Relaxed point defects in Cu2ZnSnSe2S2 (Fmm2)

Each is one defect in a periodic cell, named by the atoms that it adds and removes. Nearby atoms may have rearranged, and its site needn't be the most stable one. Unless it was free, the lattice is the bulk crystal's, which may come from another functional.

One interstitial H atom (Cu12HS12Se12Sn6Zn6, charge +1), loosely relaxed in r2SCAN:
49
Lattice="-3.897 7.8771 5.5755 -3.897 7.8771 -5.5755 -7.7941 -7.8771 0" pbc="T T T"
H -9.736 0.889 -4.977
S -5.895 3.914 -4.421
S -5.858 7.841 -4.413
S -9.825 -0.302 -4.264
S -9.706 3.975 -4.345
Zn -7.762 3.944 -3.009
Sn -7.669 -0.015 -2.864
Sn -11.747 3.929 -2.941
Sn -3.916 3.901 -2.946
Zn -4.072 7.848 -2.934
Sn -7.85 7.854 -2.95
Se -7.809 -2.101 -1.438
Se -3.928 1.849 -1.438
Se -11.703 1.871 -1.434
Se -7.823 2.062 -1.425
Se -7.804 5.809 -1.429
Se -11.694 5.983 -1.431
Se -3.91 5.951 -1.423
Se -7.805 9.908 -1.445
Cu -13.675 5.773 -0.083
Cu -9.766 -1.986 0.003
Cu -5.867 -1.988 -0.013
Cu -1.988 -1.998 -0.001
Cu -5.888 1.947 0
Cu -9.779 1.953 0.01
Cu -9.759 5.89 0.002
Cu -5.873 5.877 -0.002
Cu -9.742 9.833 0.012
Cu -5.878 9.793 -0.013
Cu -2.037 1.945 0.05
S -9.8 3.914 1.149
S -5.813 3.91 1.149
S -2.018 3.921 1.149
S -9.685 7.857 1.145
S -9.71 -0.02 1.153
S -5.927 -0.026 1.153
S -5.89 7.834 1.151
S -5.828 11.749 1.159
Zn -7.827 -0.032 2.547
Zn -11.712 3.911 2.518
Zn -7.773 7.859 2.55
Zn -3.923 3.906 2.551
Sn -7.796 3.951 2.594
Sn -3.902 7.841 2.605
Se -7.764 1.882 4.114
Se -11.796 2.035 4.122
Se -3.937 5.791 4.122
Se -7.808 5.984 4.133
Cu -9.769 2.573 5.119

One interstitial H atom (Cu12HS12Se12Sn6Zn6, charge -1), loosely relaxed in r2SCAN:
49
Lattice="-3.897 7.8771 5.5755 -3.897 7.8771 -5.5755 -7.7941 -7.8771 0" pbc="T T T"
Cu -9.777 1.96 -5.516
S -9.952 -0.007 -4.385
S -5.884 3.911 -4.439
S -9.709 3.954 -4.412
S -5.854 7.873 -4.417
Sn -7.685 -0.022 -3.181
Zn -7.797 3.796 -3.034
Sn -3.91 3.946 -2.952
Sn -7.837 7.859 -2.981
Zn -3.965 7.878 -3.001
Sn -11.691 3.953 -2.942
Se -7.699 9.992 -1.556
Se -7.727 5.734 -1.55
Se -7.89 -2.012 -1.42
Se -11.691 1.897 -1.429
Se -3.926 1.895 -1.421
Se -7.895 2 -1.438
Se -11.699 6.009 -1.398
Se -3.911 5.991 -1.421
Cu -9.691 5.821 -0.088
Cu -9.678 9.934 -0.146
Cu -5.949 -1.963 -0.028
Cu -1.981 -1.977 0.005
Cu -9.776 -1.928 0.034
Cu -9.779 1.987 0.048
Cu -5.956 1.963 -0.044
Cu -1.977 1.973 0.008
Cu -13.674 5.917 0.048
Cu -5.859 5.905 0.003
H -7.891 7.884 0.034
Cu -5.832 9.841 0.012
S -9.057 7.88 0.754
S -5.926 -0.001 1.136
S -1.98 3.95 1.147
S -9.678 0.017 1.192
S -13.608 3.926 1.179
S -5.842 3.927 1.155
S -9.825 3.958 1.2
S -5.741 7.867 1.2
Zn -3.9 3.995 2.474
Zn -7.779 0.004 2.573
Sn -7.819 3.94 2.633
Zn -11.729 4.009 2.626
Zn -7.64 7.879 2.616
Sn -11.607 0.016 2.702
Se -3.905 5.793 4.136
Se -7.807 1.883 4.174
Se -11.699 2.089 4.161
Se -7.825 5.993 4.159

One interstitial H atom (Cu12HS12Se12Sn6Zn6, atomic moments summing to 0.7 μB), loosely relaxed in r2SCAN:
49
Lattice="-3.897 7.8771 5.5755 -3.897 7.8771 -5.5755 -7.7941 -7.8771 0" pbc="T T T"
H -9.844 0.874 -4.987
S -5.893 3.912 -4.421
S -5.891 7.843 -4.412
S -9.996 -0.329 -4.312
S -9.68 3.967 -4.333
Zn -7.742 3.9 -2.975
Sn -7.657 0.014 -2.933
Sn -11.734 3.929 -2.946
Sn -3.914 3.901 -2.948
Sn -7.869 7.856 -2.941
Zn -4.102 7.85 -2.943
Se -7.794 5.798 -1.451
Se -7.788 9.925 -1.461
Se -7.822 -2.118 -1.4
Se -3.922 1.846 -1.442
Se -11.705 1.873 -1.431
Se -11.688 5.982 -1.425
Se -3.918 5.951 -1.422
Se -7.831 2.12 -1.348
Cu -13.69 5.758 -0.11
Cu -9.77 -1.987 0.01
Cu -5.87 -1.991 -0.011
Cu -1.995 -1.997 0.005
Cu -5.878 1.95 0.008
Cu -2.034 1.942 0.045
Cu -9.79 1.962 0.036
Cu -9.737 5.882 0
Cu -5.878 5.883 -0.003
Cu -9.716 9.839 0.003
Cu -5.874 9.8 -0.007
S -5.935 -0.026 1.149
S -5.846 7.839 1.149
S -9.511 7.857 1.066
S -9.703 -0.021 1.151
S -9.83 3.928 1.176
S -5.81 3.92 1.158
S -2.019 3.914 1.154
S -5.821 11.753 1.169
Zn -7.826 -0.032 2.544
Zn -3.918 3.905 2.539
Zn -7.728 7.857 2.527
Zn -11.72 3.94 2.571
Sn -7.805 3.955 2.588
Sn -3.881 7.834 2.62
Se -7.752 1.885 4.116
Se -11.787 2.028 4.131
Se -3.959 5.764 4.106
Se -7.809 5.987 4.131
Cu -9.758 2.565 5.129

One interstitial Al atom (AlCu12S12Se12Sn6Zn6, charge +3), relaxed in r2SCAN:
49
Lattice="-3.897 7.8771 5.5755 -3.897 7.8771 -5.5755 -7.7941 -7.8771 0" pbc="T T T"
S -5.813 3.927 -4.456
S -5.646 7.872 -4.516
S -9.73 0.047 -4.398
S -9.758 3.987 -4.245
Zn -11.613 -0.063 -3.024
Sn -7.743 -0.034 -2.951
Sn -11.985 3.699 -2.969
Zn -7.565 3.743 -3.003
Al -9.737 5.909 -2.966
Sn -7.494 8.124 -2.992
Sn -3.865 3.895 -2.926
Se -11.704 5.943 -1.585
Se -7.749 5.889 -1.594
Se -7.808 -2.063 -1.42
Se -11.705 1.776 -1.385
Se -3.902 1.823 -1.441
Se -7.824 1.994 -1.397
Se -3.958 5.964 -1.445
Se -7.774 10.04 -1.391
Cu -9.798 -1.974 -0.055
Cu -5.855 -1.963 -0.056
Cu -1.951 1.959 -0.064
Cu -5.848 2.078 -0.115
Cu -9.751 5.91 -0.054
Cu -9.795 1.982 0.036
Cu -9.712 9.823 0.034
Cu -5.86 9.847 0.033
Cu -13.863 5.93 0.232
Cu -5.728 5.89 0.166
S -2.118 3.921 1.043
S -9.768 -0.009 1.116
S -9.784 3.96 1.109
S -9.683 7.846 1.129
S -13.574 3.933 1.184
S -5.856 3.903 1.188
S -5.922 7.877 1.179
S -5.824 -0.061 1.322
Zn -11.654 3.973 2.533
Zn -3.954 3.984 2.528
Zn -8.024 0.198 2.57
Sn -7.845 3.981 2.635
Zn -7.821 7.831 2.556
Sn -3.932 7.915 2.633
Se -11.678 2.11 4.113
Se -3.823 5.841 4.107
Se -7.755 1.944 4.18
Se -7.76 5.997 4.182
Cu -9.752 1.899 5.47
Cu -5.77 5.893 5.53

One interstitial Al atom (AlCu12S12Se12Sn6Zn6, charge +1), relaxed in r2SCAN:
49
Lattice="-3.897 7.8771 5.5755 -3.897 7.8771 -5.5755 -7.7941 -7.8771 0" pbc="T T T"
Cu -5.764 5.962 -5.513
S -9.731 3.816 -4.416
S -5.848 3.975 -4.369
S -9.886 -0.021 -4.288
S -5.71 7.883 -4.315
Zn -7.805 3.862 -3.05
Sn -11.687 3.883 -2.895
Sn -3.884 3.976 -2.88
Sn -7.683 7.902 -2.868
Sn -7.922 -0.036 -2.8
Zn -3.934 7.885 -2.824
Se -7.913 5.749 -1.505
Se -7.892 10.058 -1.484
Se -3.824 1.915 -1.384
Se -7.793 2.051 -1.362
Se -11.651 6.014 -1.401
Se -7.802 -2.115 -1.345
Se -3.869 5.997 -1.255
Se -11.66 1.895 -1.242
Cu -13.71 5.986 -0.057
Cu -5.81 -2.079 0.02
Cu -5.797 2.014 0.006
Cu -5.978 5.927 -0.035
Cu -5.956 9.918 -0.002
Cu -1.866 1.927 0.053
Cu -9.77 5.922 0.113
Cu -9.75 9.861 0.138
Cu -9.682 -1.918 0.211
Cu -9.664 1.912 0.206
S -6.787 7.909 0.818
S -5.62 -0.024 1.083
S -9.772 3.944 1.234
S -1.944 3.897 1.191
S -13.603 4.002 1.195
S -5.826 3.971 1.174
S -9.925 7.881 1.273
S -9.316 -0.005 1.458
Sn -4.478 7.883 1.547
Zn -3.871 4.037 2.523
Zn -7.306 -0.004 2.557
Zn -11.671 3.899 2.614
Sn -7.782 3.956 2.666
Zn -8.075 7.873 2.72
Al -10.081 -0.017 3.657
Se -11.736 1.841 3.972
Se -3.937 6.028 3.978
Se -7.729 1.846 4.188
Se -7.732 5.971 4.216
Cu -9.809 1.827 5.486

One interstitial Al atom (AlCu12S12Se12Sn6Zn6, charge -1), loosely relaxed in r2SCAN:
49
Lattice="-3.897 7.8771 5.5755 -3.897 7.8771 -5.5755 -7.7941 -7.8771 0" pbc="T T T"
Cu -9.878 1.91 -5.399
S -5.872 3.907 -4.492
S -9.697 3.958 -4.457
S -5.953 7.873 -4.471
S -10.195 -0.026 -4.269
Zn -7.784 3.828 -3.127
Sn -11.703 3.833 -2.984
Sn -3.942 3.956 -2.951
Sn -7.888 7.906 -2.981
Sn -8.092 -0.008 -2.862
Zn -4.24 7.837 -2.934
Se -7.63 5.743 -1.636
Se -7.668 10.048 -1.603
Se -3.956 1.896 -1.466
Se -11.721 1.824 -1.403
Se -7.887 2.094 -1.392
Se -11.711 5.957 -1.415
Se -3.928 5.976 -1.408
Se -7.876 -2.046 -1.341
Se -11.721 9.395 -1.121
Cu -9.553 5.814 -0.228
Cu -1.994 1.974 -0.067
Cu -9.559 9.909 -0.141
Cu -5.872 -1.923 -0.01
Cu -5.909 2.02 -0.011
Cu -5.847 5.994 0.036
Cu -5.847 9.907 0.031
Cu -9.803 -1.933 0.058
Cu -9.808 2.036 0.085
Cu -13.667 6.005 0.076
Al -10.989 7.713 0.395
S -8.826 7.851 0.673
S -5.981 0.043 1.147
S -1.996 3.925 1.106
S -5.786 4.015 1.08
S -9.935 4.051 1.121
S -9.689 0.036 1.183
S -13.637 3.979 1.186
S -5.745 7.93 1.196
Zn -3.919 4.038 2.417
Zn -7.821 -0.034 2.563
Sn -7.84 3.801 2.64
Zn -11.737 4.04 2.563
Zn -7.64 7.865 2.628
Sn -11.625 0.048 2.685
Se -11.683 2.126 4.138
Se -3.882 5.832 4.122
Se -7.843 6.024 4.113
Cu -5.896 5.884 5.505

One interstitial Al atom (AlCu12S12Se12Sn6Zn6, atomic moments summing to 0.7 μB), relaxed in r2SCAN:
49
Lattice="-3.897 7.8771 5.5755 -3.897 7.8771 -5.5755 -7.7941 -7.8771 0" pbc="T T T"
Cu -5.745 5.959 -5.519
S -9.653 3.818 -4.526
S -5.837 3.977 -4.366
S -9.906 0.007 -4.264
S -5.702 7.88 -4.31
Zn -7.827 3.874 -3.1
Sn -11.641 3.844 -2.866
Sn -3.882 3.958 -2.862
Sn -7.677 7.902 -2.864
Sn -7.932 -0.02 -2.801
Zn -3.942 7.872 -2.794
Se -7.946 5.742 -1.518
Se -7.898 10.061 -1.491
Se -3.817 1.883 -1.378
Se -7.793 2.074 -1.371
Se -11.735 6.123 -1.377
Se -7.799 -2.099 -1.346
Se -3.876 5.97 -1.257
Se -11.699 1.737 -1.097
Cu -5.992 5.916 -0.056
Cu -5.796 -2.054 0.004
Cu -5.795 2.024 0.005
Cu -13.763 5.986 0.014
Cu -1.844 1.93 0.057
Cu -9.822 5.938 0.101
Cu -9.757 9.872 0.124
Cu -6.022 9.922 0.051
Cu -9.681 -1.912 0.217
Cu -9.651 1.918 0.214
S -6.813 7.878 0.813
S -5.61 -0.016 1.077
S -1.968 3.905 1.18
S -13.593 3.992 1.226
S -9.781 3.96 1.229
S -5.818 3.978 1.17
S -9.929 7.9 1.283
Sn -4.45 7.933 1.443
S -9.304 -0.003 1.453
Zn -3.854 4.049 2.517
Zn -7.29 0.004 2.552
Zn -11.656 3.886 2.639
Sn -7.779 3.972 2.654
Zn -8.068 7.869 2.714
Al -10.048 -0.071 3.658
Se -11.717 1.819 3.97
Se -3.925 6.015 3.989
Se -7.714 1.857 4.152
Se -7.714 5.987 4.209
Cu -9.783 1.815 5.459

One interstitial Al atom (AlCu12S12Se12Sn6Zn6, charge +2, atomic moments summing to 0.7 μB), loosely relaxed in r2SCAN:
49
Lattice="-3.897 7.8771 5.5755 -3.897 7.8771 -5.5755 -7.7941 -7.8771 0" pbc="T T T"
S -5.444 7.864 -4.608
S -9.688 0.04 -4.398
S -5.855 3.93 -4.424
S -9.759 3.992 -4.221
Sn -7.447 8.205 -3.095
Zn -11.569 -0.07 -3.024
Sn -11.977 3.708 -2.956
Al -9.722 5.959 -2.965
Sn -7.724 -0.044 -2.936
Zn -7.597 3.774 -2.941
Sn -3.88 3.891 -2.933
Se -11.703 5.94 -1.575
Se -7.775 5.867 -1.571
Se -7.831 -2.088 -1.436
Se -11.701 1.774 -1.383
Se -3.885 1.826 -1.429
Se -7.813 1.974 -1.378
Se -3.954 5.956 -1.442
Se -7.793 10.108 -1.336
Cu -5.887 -1.991 -0.055
Cu -1.913 1.963 -0.068
Cu -5.832 2.082 -0.1
Cu -9.808 -1.974 -0.034
Cu -9.79 1.977 0.031
Cu -9.735 5.901 -0.041
Cu -5.863 9.848 0.026
Cu -9.657 13.751 -0.044
Cu -5.76 5.902 0.133
Cu -9.726 9.826 0.056
Cu -13.851 5.933 0.201
S -2.115 3.914 1.05
S -9.815 -0.01 1.119
S -9.78 3.948 1.122
S -9.677 7.84 1.134
S -13.58 3.94 1.189
S -5.857 3.917 1.183
S -5.937 7.881 1.18
S -6.015 -0.086 1.28
Zn -8.038 0.182 2.531
Zn -11.657 3.976 2.513
Zn -3.956 3.961 2.539
Sn -7.838 3.97 2.647
Zn -7.822 7.827 2.566
Sn -3.957 7.915 2.647
Se -11.654 2.125 4.094
Se -3.818 5.832 4.084
Se -7.759 1.925 4.174
Se -7.771 5.991 4.202
Cu -9.743 1.894 5.477

One interstitial F atom (Cu12FS12Se12Sn6Zn6, charge +1), loosely relaxed in r2SCAN:
49
Lattice="-3.897 7.8771 5.5755 -3.897 7.8771 -5.5755 -7.7941 -7.8771 0" pbc="T T T"
Cu -5.887 5.928 -5.537
S -9.696 4.027 -4.412
S -5.885 3.95 -4.428
S -5.813 7.909 -4.411
S -9.822 0.545 -4.096
Sn -11.715 3.986 -2.969
Zn -7.77 4.004 -3.023
Sn -3.905 3.968 -2.96
Sn -7.825 7.9 -2.969
Zn -4.078 7.987 -2.874
Sn -7.651 0.123 -2.829
Se -7.834 -2.016 -1.469
Se -11.648 6.033 -1.465
Se -7.795 9.958 -1.473
Se -3.897 1.913 -1.437
Se -11.685 1.994 -1.368
Se -7.768 2.176 -1.37
Se -7.781 5.866 -1.437
Se -3.872 6.031 -1.448
Cu -13.633 5.223 -0.453
Cu -5.896 -1.912 -0.052
Cu -5.807 -5.769 -0.016
Cu -9.757 -1.948 0.014
Cu -9.732 2.016 0.044
Cu -5.825 1.996 0.029
Cu -1.959 1.981 -0.017
Cu -9.73 5.942 0.009
Cu -5.826 5.907 -0.027
Cu -5.886 9.744 -0.034
Cu -9.721 9.862 -0.003
F -13.692 6.641 1.048
S -5.909 0.022 1.147
S -1.985 3.951 1.123
S -9.702 0.027 1.152
S -9.765 3.983 1.176
S -5.808 3.961 1.154
S -5.872 7.834 1.173
S -9.679 7.907 1.16
S -5.791 11.629 1.201
Zn -7.815 0.049 2.532
Zn -11.665 3.953 2.55
Zn -3.898 3.951 2.498
Sn -11.673 0.018 2.627
Sn -7.774 3.992 2.631
Zn -7.76 7.911 2.559
Se -7.757 1.918 4.131
Se -11.68 2.079 4.144
Se -3.972 5.806 4.093
Se -7.802 6.04 4.154

One interstitial F atom (Cu24FS24Se24Sn12Zn12, charge -1), relaxed in r2SCAN:
97
Lattice="0 -11.8157 5.5755 7.7941 0 -11.151 7.7941 0 11.151" pbc="T T T"
Zn 7.797 -0.02 -8.599
Sn 7.794 -3.947 -8.523
Se 7.791 -6.016 -7.019
Se 7.796 -1.89 -7.001
Cu 9.73 -5.925 -5.572
Cu 5.838 -1.979 -5.563
Cu 9.748 -1.978 -5.567
S 5.808 -7.892 -4.412
S 9.779 -7.892 -4.41
S 5.884 -3.958 -4.417
S 9.705 -3.957 -4.421
S 5.804 -0.007 -4.42
S 9.787 -0.007 -4.42
Zn 7.796 -3.93 -3.036
Zn 3.909 -0.011 -3.018
Sn 7.797 -0.003 -2.957
Zn 11.688 -0.007 -3.023
Sn 7.794 -7.881 -2.941
Sn 3.903 -3.954 -2.942
Sn 11.689 -3.955 -2.947
Se 7.793 -2.053 -1.487
Se 11.708 -1.889 -1.451
Se 7.789 -9.95 -1.439
Se 3.892 -6.025 -1.444
Se 11.692 -6.025 -1.446
Se 7.789 -5.822 -1.436
Se 3.895 -1.89 -1.442
Cu 5.836 -9.858 -0.005
Cu 9.734 -9.857 -0.005
Cu 5.828 -5.963 0.001
Cu 9.746 -5.958 -0.008
Cu 1.941 -1.977 -0.006
Cu 5.791 -1.974 0.027
Cu 9.791 -1.985 -0.009
Cu 13.659 -1.975 -0.011
S 1.898 -7.884 1.138
S 13.689 -7.883 1.141
S 5.896 -7.912 1.175
S 9.695 -7.908 1.167
S 5.73 -4.015 1.158
S 9.855 -4.009 1.154
S 1.976 -3.947 1.159
S 13.612 -3.943 1.156
S 1.888 -0.009 1.157
S 13.701 -0.011 1.159
F 7.781 -1.983 1.416
Zn 7.797 -0.183 2.508
Sn 3.889 -7.878 2.608
Sn 11.699 -7.878 2.607
Zn 7.802 -7.836 2.587
Zn 3.886 -3.962 2.556
Zn 11.703 -3.961 2.553
Sn 7.794 -3.767 2.554
Sn 11.713 -0.002 2.622
Se 3.882 -9.929 4.123
Se 11.702 -9.93 4.123
Se 7.796 -9.758 4.139
Se 7.798 -5.915 4.077
Se 3.885 -5.837 4.147
Se 11.701 -5.837 4.143
Se 3.897 -2.063 4.134
Se 11.696 -2.063 4.135
Se 7.8 -1.895 4.327
Cu 5.88 -5.896 5.53
Cu 9.707 -5.901 5.538
Cu 1.936 -9.854 5.572
Cu 13.639 -9.855 5.575
Cu 5.821 -9.8 5.555
Cu 9.76 -9.81 5.562
Cu 13.639 -5.924 5.581
Cu 5.799 -1.967 5.636
Cu 9.791 -1.969 5.644
S 9.787 -11.763 6.714
S 5.802 -11.75 6.721
S 9.779 -7.854 6.727
S 5.811 -7.849 6.721
S 5.874 -3.957 6.74
S 9.719 -3.96 6.74
Zn 3.909 -7.898 8.112
Zn 11.683 -7.898 8.115
Zn 7.797 -3.959 8.104
Sn 3.874 -11.812 8.201
Sn 7.794 -7.913 8.197
Sn 7.797 -0.004 8.191
Se 7.794 -9.998 9.645
Se 3.897 -9.757 9.719
Se 11.689 -9.762 9.715
Se 7.788 -5.833 9.692
Se 7.802 -2.071 9.69
Cu 5.883 -9.846 11.117
Cu 9.703 -9.849 11.12
Cu 5.846 -5.908 11.139
Cu 9.726 -5.909 11.135
S 5.795 -11.791 12.322
S 9.801 -11.792 12.326
Zn 7.795 -7.892 13.686
Se 7.791 -9.76 15.281

One interstitial O atom (Cu12OS12Se12Sn6Zn6, charge -2), loosely relaxed in r2SCAN:
49
Lattice="-3.897 7.8771 5.5755 -3.897 7.8771 -5.5755 -7.7941 -7.8771 0" pbc="T T T"
S -9.81 0.007 -4.409
S -9.552 3.787 -4.395
S -5.866 3.924 -4.426
S -5.712 7.809 -4.364
Sn -11.682 4.228 -3.102
Sn -7.779 -0.001 -3.017
Zn -7.736 3.887 -2.992
Zn -11.638 0.054 -2.91
Sn -3.891 3.98 -2.913
Sn -7.71 7.906 -2.931
Se -7.752 -2.045 -1.576
Se -3.854 1.866 -1.454
Se -11.698 2.048 -1.53
Se -7.734 2.005 -1.411
Se -7.733 5.822 -1.44
Se -7.785 9.935 -1.383
Se -3.713 6.009 -1.343
Se -11.662 5.972 -1.168
Cu -9.792 2.027 -0.103
Cu -5.76 5.945 -0.05
Cu -1.945 1.868 0.028
Cu -5.776 2.051 0.004
Cu -5.795 9.831 -0.029
Cu -9.805 9.864 -0.036
Cu -13.703 5.882 0.086
Cu -9.641 5.92 0.098
Cu -5.982 -1.961 0.222
Cu -9.56 -1.938 0.225
S -9.826 0.143 1.164
S -5.713 0.105 1.168
S -2.113 3.796 1.195
S -9.719 3.915 1.16
S -5.794 3.99 1.177
S -9.641 7.93 1.17
S -5.915 7.882 1.174
S -5.823 11.77 1.18
O -7.787 -1.979 1.324
Zn -7.775 -0.332 2.458
Zn -11.666 3.951 2.486
Zn -3.924 3.911 2.584
Zn -7.787 7.821 2.6
Sn -3.936 7.935 2.643
Sn -7.77 3.905 2.666
Se -7.756 1.747 4.023
Se -3.898 5.844 4.133
Se -11.686 2.109 4.164
Se -7.892 5.955 4.202
Cu -9.665 1.911 5.494
Cu -5.889 5.889 5.538

One interstitial O atom (Cu12OS12Se12Sn6Zn6, charge -1, atomic moments summing to 0.9 μB), relaxed in r2SCAN:
49
Lattice="-3.897 7.8771 5.5755 -3.897 7.8771 -5.5755 -7.7941 -7.8771 0" pbc="T T T"
S -9.804 0.009 -4.42
S -9.541 3.783 -4.385
S -5.83 3.929 -4.38
S -5.712 7.824 -4.354
Sn -11.674 4.197 -3.103
Sn -7.776 0.032 -3.035
Zn -7.718 3.902 -2.971
Zn -11.624 0.073 -2.923
Sn -3.848 3.971 -2.898
Sn -7.703 7.901 -2.916
Se -7.758 -2.044 -1.62
Se -11.694 2.042 -1.514
Se -3.866 1.89 -1.419
Se -7.739 2.011 -1.409
Se -7.728 5.826 -1.426
Se -7.784 9.932 -1.386
Se -3.729 6.022 -1.338
Se -11.678 5.982 -1.234
Cu -9.785 2.022 -0.091
Cu -1.991 -1.985 -0.001
Cu -1.927 1.878 0.018
Cu -5.804 2.058 0.032
Cu -5.766 5.938 -0.021
Cu -5.804 9.822 -0.027
Cu -9.792 9.881 -0.019
Cu -13.697 5.892 0.067
Cu -9.671 5.925 0.059
Cu -9.539 -1.984 0.206
Cu -5.992 -2.006 0.2
S -9.724 3.927 1.143
O -7.765 -2.014 1.219
S -9.819 0.126 1.166
S -5.716 0.099 1.172
S -2.11 3.798 1.208
S -13.61 3.901 1.162
S -5.828 3.998 1.214
S -9.642 7.922 1.162
S -5.925 7.879 1.192
Zn -7.771 -0.333 2.411
Zn -11.662 3.928 2.464
Zn -3.939 3.917 2.603
Zn -7.807 7.859 2.62
Sn -7.809 3.896 2.69
Sn -3.943 7.915 2.652
Se -7.746 1.753 4.037
Se -11.678 2.101 4.147
Se -3.914 5.842 4.148
Se -7.886 5.966 4.226
Cu -9.671 1.919 5.485

One interstitial O atom (Cu24OS24Se24Sn12Zn12), relaxed in r2SCAN:
97
Lattice="0 -11.8157 5.5755 7.7941 0 -11.151 7.7941 0 11.151" pbc="T T T"
Zn 7.797 -0.023 -8.614
Sn 7.793 -3.953 -8.532
Se 7.792 -6.021 -7.031
Se 7.778 -1.897 -7.02
Cu 5.812 -1.975 -5.597
Cu 9.738 -1.98 -5.606
S 5.859 -3.966 -4.468
S 9.726 -3.968 -4.474
S 9.813 -0.005 -4.461
S 5.805 -7.903 -4.424
S 9.784 -7.902 -4.42
Zn 7.795 -3.968 -3.148
Sn 7.794 -7.894 -2.961
Zn 3.938 -0.024 -2.978
Zn 11.652 -0.021 -2.98
Sn 3.936 -3.946 -2.917
Sn 11.651 -3.946 -2.922
Se 7.8 -2.034 -1.678
Se 3.884 -6.033 -1.461
Se 11.702 -6.034 -1.464
Se 7.795 -5.814 -1.479
Se 7.804 -9.952 -1.45
Se 4.061 -1.897 -1.34
Se 11.543 -1.899 -1.347
Cu 5.836 -9.839 -0.041
Cu 9.77 -9.848 -0.029
Cu 5.843 -5.976 -0.043
Cu 9.747 -5.983 -0.048
Cu 2.005 -1.983 -0.035
Cu 13.589 -1.98 -0.035
Cu 6.062 -2.014 0.184
Cu 9.547 -2.024 0.184
S 5.771 -11.809 1.113
S 1.898 -7.898 1.125
S 13.691 -7.899 1.122
S 1.969 -3.954 1.148
S 13.621 -3.953 1.144
O 7.812 -2.059 1.149
S 1.888 -0.013 1.139
S 13.707 -0.01 1.14
S 5.904 -7.907 1.16
S 9.686 -7.91 1.159
S 5.685 -4.088 1.181
S 9.915 -4.095 1.172
Zn 7.819 -0.324 2.4
Sn 7.793 -11.743 2.513
Sn 7.801 -3.709 2.474
Sn 3.89 -7.881 2.585
Sn 11.702 -7.88 2.584
Zn 7.796 -7.786 2.589
Zn 3.837 -3.973 2.574
Zn 11.758 -3.975 2.573
Se 3.877 -9.925 4.115
Se 11.693 -9.92 4.115
Se 7.796 -9.734 4.107
Se 3.902 -5.856 4.142
Se 11.693 -5.858 4.14
Se 7.792 -5.847 4.059
Se 3.9 -2.061 4.117
Se 11.666 -2.06 4.112
Se 7.781 -1.902 4.299
Cu 5.83 -9.785 5.521
Cu 9.745 -9.763 5.54
Cu 1.945 -5.952 5.55
Cu 5.891 -5.857 5.54
Cu 9.692 -5.858 5.535
Cu 1.928 -9.858 5.559
Cu 13.64 -9.859 5.553
Cu 13.632 -5.95 5.557
Cu 5.789 -1.962 5.626
Cu 9.762 -1.968 5.627
S 5.793 -11.709 6.718
S 9.82 -11.701 6.705
S 5.831 -7.839 6.703
S 9.755 -7.828 6.719
S 5.851 -3.924 6.772
S 9.736 -3.93 6.771
S 5.765 0.001 6.78
S 9.818 -0.004 6.787
Zn 3.93 -7.897 8.079
Zn 11.669 -7.897 8.084
Zn 7.794 -3.959 8.12
Sn 3.855 -11.805 8.197
Sn 11.745 -11.802 8.198
Sn 7.788 -7.945 8.216
Sn 7.792 -0.02 8.199
Se 7.804 -10.062 9.62
Se 3.921 -9.748 9.699
Se 11.673 -9.75 9.703
Se 7.792 -5.847 9.686
Se 7.799 -2.077 9.72
Cu 5.905 -9.881 11.113
Cu 9.691 -9.883 11.122
Cu 5.852 -5.919 11.128
Cu 9.724 -5.918 11.13
Zn 7.795 -7.895 13.672
Se 7.791 -9.763 15.267

One interstitial N atom (Cu12NS12Se12Sn6Zn6, charge -3), loosely relaxed in r2SCAN:
49
Lattice="-3.897 7.8771 5.5755 -3.897 7.8771 -5.5755 -7.7941 -7.8771 0" pbc="T T T"
S -9.618 3.899 -4.582
S -5.861 3.906 -4.46
S -10.289 0.063 -4.378
S -5.893 7.863 -4.38
Sn -7.754 -0.054 -3.44
Zn -7.807 3.857 -3.091
Sn -11.615 4.093 -3.099
Sn -7.923 7.837 -3.004
Sn -3.944 3.936 -2.905
Zn -4.113 8.039 -2.855
N -11.533 5.965 -2.409
Se -7.816 1.977 -1.588
Se -7.731 9.94 -1.554
Se -7.781 -2.013 -1.509
Se -7.805 5.76 -1.518
Se -3.849 1.908 -1.366
Se -11.723 2.134 -1.404
Se -3.959 6.027 -1.416
Se -11.627 6.316 -0.579
Cu -5.802 -1.971 -0.16
Cu -9.727 -1.936 -0.118
Cu -9.696 2.063 -0.076
Cu -5.92 2.052 -0.137
Cu -1.879 1.927 -0.01
Cu -5.915 5.905 0.026
Cu -13.584 9.739 -0.045
Cu -9.646 9.812 -0.031
Cu -5.88 9.85 0.032
Cu -9.626 13.778 0.005
Cu -13.774 5.913 0.259
Cu -9.449 5.929 0.261
S -5.859 0.038 0.94
S -9.745 -3.931 1.048
S -9.664 0.053 0.991
S -9.666 3.919 1.245
S -5.795 3.928 1.159
S -5.708 7.878 1.175
S -9.091 7.969 1.154
S -5.861 11.782 1.247
Zn -7.742 -0.234 2.254
Zn -3.828 3.931 2.436
Sn -11.513 -0.022 2.607
Zn -11.646 3.986 2.56
Zn -7.496 7.885 2.687
Sn -7.711 3.72 2.771
Se -11.644 2.058 4.083
Se -3.766 5.76 4.089
Se -7.655 5.925 4.139
Se -7.697 1.481 4.157
